Relaxed crystal structures

Cu3Mo2O9 (Pnma), relaxed in r2SCAN+U+rVV10:
{"group": "Pnma", "cell": {"a": 7.585, "b": 6.878, "c": 14.405}, "sites": [["Cu", "4a", 0, 0, 0], ["Cu", "4c", 0.1598, 0.25, 0.1444], ["Cu", "4c", 0.297, 0.25, 0.9397], ["Mo", "4c", 0.1542, 0.25, 0.3903], ["Mo", "4c", 0.2402, 0.25, 0.6703], ["O", "4c", 0.036, 0.25, 0.6094], ["O", "4c", 0.0857, 0.25, 0.0166], ["O", "4c", 0.1991, 0.25, 0.7879], ["O", "4c", 0.2139, 0.25, 0.2728], ["O", "4c", 0.4274, 0.25, 0.0975], ["O", "8d", 0.1346, 0.5377, 0.1395], ["O", "8d", 0.2443, 0.0366, 0.4433]]}

Gd3CuO6 (P-1), relaxed in r2SCAN+U+rVV10:
{"group": "P-1", "cell": {"a": 3.679, "b": 5.441, "c": 6.771, "alpha": 91.63, "beta": 102.85, "gamma": 91.03}, "sites": [["Gd", "1a", 0, 0, 0], ["Gd", "2i", 0.3888, 0.473, 0.7272], ["Cu", "1b", 0, 0, 0.5], ["O", "2i", 0.1278, 0.7927, 0.3096], ["O", "2i", 0.1434, 0.2764, 0.3745], ["O", "2i", 0.4872, 0.7441, 0.986]]}

Cu7Mn11O24 (P1), relaxed in r2SCAN+U+rVV10:
{"group": "P1", "cell": {"a": 5.976, "b": 8.174, "c": 10.095, "alpha": 66.09, "beta": 75.93, "gamma": 90.16}, "sites": [["Cu", "1a", 0, 0, 0], ["Cu", "1a", 0.0917, 0.9644, 0.3221], ["Cu", "1a", 0.2374, 0.3695, 0.9983], ["Cu", "1a", 0.4189, 0.2937, 0.6666], ["Cu", "1a", 0.6034, 0.7084, 0.3349], ["Cu", "1a", 0.7648, 0.6299, 0.9953], ["Cu", "1a", 0.9111, 0.049, 0.6664], ["Mn", "1a", 0.0188, 0.5079, 0.4929], ["Mn", "1a", 0.1677, 0.6704, 0.666], ["Mn", "1a", 0.1889, 0.6717, 0.1579], ["Mn", "1a", 0.3322, 0.8336, 0.8326], ["Mn", "1a", 0.346, 0.3405, 0.3262], ["Mn", "1a", 0.498, 1.0035, 0.4991], ["Mn", "1a", 0.5028, 1.0024, -0.0011], ["Mn", "1a", 0.6677, 0.6678, 0.6657], ["Mn", "1a", 0.6623, 0.1666, 0.1648], ["Mn", "1a", 0.8318, 0.3328, 0.8336], ["Mn", "1a", 0.8469, 0.338, 0.3245], ["O", "1a", 0.0131, 0.7341, 0.5096], ["O", "1a", 0.0373, 0.2781, 0.4699], ["O", "1a", 0.0519, 0.7604, -0.0079], ["O", "1a", 0.1599, 0.4383, 0.6587], ["O", "1a", 0.1908, 0.4317, 0.173], ["O", "1a", 0.1757, 0.8968, 0.6786], ["O", "1a", 0.1989, 0.9141, 0.1394], ["O", "1a", 0.3389, 0.5762, 0.3164], ["O", "1a", 0.3245, 0.6064, 0.8206], ["O", "1a", 0.3604, 0.062, 0.8372], ["O", "1a", 0.371, 0.1049, 0.3253], ["O", "1a", 0.4789, 0.7631, 0.9986], ["O", "1a", 0.4757, 0.7528, 0.5235], ["O", "1a", 0.5005, 0.2476, 0.4833], ["O", "1a", 0.508, 0.2303, 0.0067], ["O", "1a", 0.6254, 0.901, 0.6736], ["O", "1a", 0.6518, 0.3973, 0.1841], ["O", "1a", 0.6444, 0.942, 0.1591], ["O", "1a", 0.6899, 0.4314, 0.6681], ["O", "1a", 0.8046, 0.0851, 0.8579], ["O", "1a", 0.82, 0.1057, 0.3202], ["O", "1a", 0.8613, 0.5855, 0.8063], ["O", "1a", 0.8936, 0.583, 0.316], ["O", "1a", 0.9469, 0.2408, 1.0089]]}

Cu6Mn9O20 (Cm), relaxed in r2SCAN+U+rVV10:
{"group": "Cm", "cell": {"a": 10.596, "b": 5.763, "c": 24.498, "beta": 102.82}, "sites": [["Cu", "2a", 0, 0, 0], ["Cu", "2a", -0.013, 0, 0.5051], ["Cu", "2a", 0.0432, 0, 0.7346], ["Cu", "2a", 0.1063, 0, 0.8747], ["Cu", "2a", 0.1786, 0, 0.6048], ["Cu", "2a", 0.258, 0, 0.3307], ["Cu", "2a", 0.4009, 0, 0.202], ["Cu", "2a", 0.4686, 0, 0.9315], ["Cu", "2a", 0.5758, 0, 0.8068], ["Cu", "2a", 0.5939, 0, 0.3023], ["Cu", "2a", 0.6401, 0, 0.5349], ["Cu", "2a", 0.8697, 0, 0.1302], ["Mn", "2a", 0.2005, 0, 0.1029], ["Mn", "2a", 0.3227, 0, 0.4762], ["Mn", "2a", 0.3806, 0, 0.7063], ["Mn", "2a", 0.5359, 0, 0.0736], ["Mn", "2a", 0.7118, 0, 0.6764], ["Mn", "2a", 0.7885, 0, 0.4027], ["Mn", "2a", 0.7878, 0, 0.903], ["Mn", "2a", 0.9369, 0, 0.274], ["Mn", "4b", 0.0404, 0.2528, 0.4039], ["Mn", "4b", 0.1508, 0.2492, 0.2025], ["Mn", "4b", 0.2511, 0.249, 1.0011], ["Mn", "4b", 0.3247, 0.2461, 0.8055], ["Mn", "4b", 0.4287, 0.2537, 0.6049], ["O", "2a", 0.0114, 0, 0.6511], ["O", "2a", 0.0615, 0, 0.156], ["O", "2a", 0.13, 0, 0.4476], ["O", "2a", 0.1677, 0, 0.9574], ["O", "2a", 0.2323, 0, 0.2478], ["O", "2a", 0.2354, 0, 0.7607], ["O", "2a", 0.3403, 0, 0.0464], ["O", "2a", 0.3447, 0, 0.5596], ["O", "2a", 0.4077, 0, 0.8496], ["O", "2a", 0.4496, 0, 0.3613], ["O", "2a", 0.5169, 0, 0.6506], ["O", "2a", 0.567, 0, 0.1563], ["O", "2a", 0.6275, 0, 0.45], ["O", "2a", 0.6646, 0, 0.9529], ["O", "2a", 0.7436, 0, 0.2447], ["O", "2a", 0.7424, 0, 0.7603], ["O", "2a", 0.8314, 0, 0.0463], ["O", "2a", 0.8357, 0, 0.5628], ["O", "2a", 0.9104, 0, 0.8543], ["O", "2a", 0.9528, 0, 0.3585], ["O", "4b", 0.02, 0.2711, 0.245], ["O", "4b", 0.0582, 0.2314, 0.5628], ["O", "4b", 0.1205, 0.2263, 0.0455], ["O", "4b", 0.1719, 0.2729, 0.3615], ["O", "4b", 0.1987, 0.2762, 0.8512], ["O", "4b", 0.2788, 0.2259, 0.157], ["O", "4b", 0.2995, 0.225, 0.6504], ["O", "4b", 0.3772, 0.2756, 0.9562], ["O", "4b", 0.4058, 0.2742, 0.4466], ["O", "4b", 0.4543, 0.2274, 0.7619]]}

Gd3CuO6 (P-1), relaxed in r2SCAN+U+rVV10:
{"group": "P-1", "cell": {"a": 7.339, "b": 5.44, "c": 6.969, "alpha": 91.82, "beta": 71.83, "gamma": 91.06}, "sites": [["Gd", "2i", 0.745, 0.0105, 0.0182], ["Gd", "2i", 0.5837, 0.4759, 0.7277], ["Gd", "2i", 0.0779, 0.471, 0.7282], ["Cu", "1b", 0, 0, 0.5], ["Cu", "1f", 0.5, 0, 0.5], ["O", "2i", 0.6548, 0.7849, 0.3169], ["O", "2i", 0.1623, 0.8021, 0.3026], ["O", "2i", 0.6384, 0.2683, 0.3634], ["O", "2i", 0.1304, 0.2853, 0.3864], ["O", "2i", 0.5072, 0.7433, 0.9856], ["O", "2i", -0.006, 0.7447, 0.9849]]}
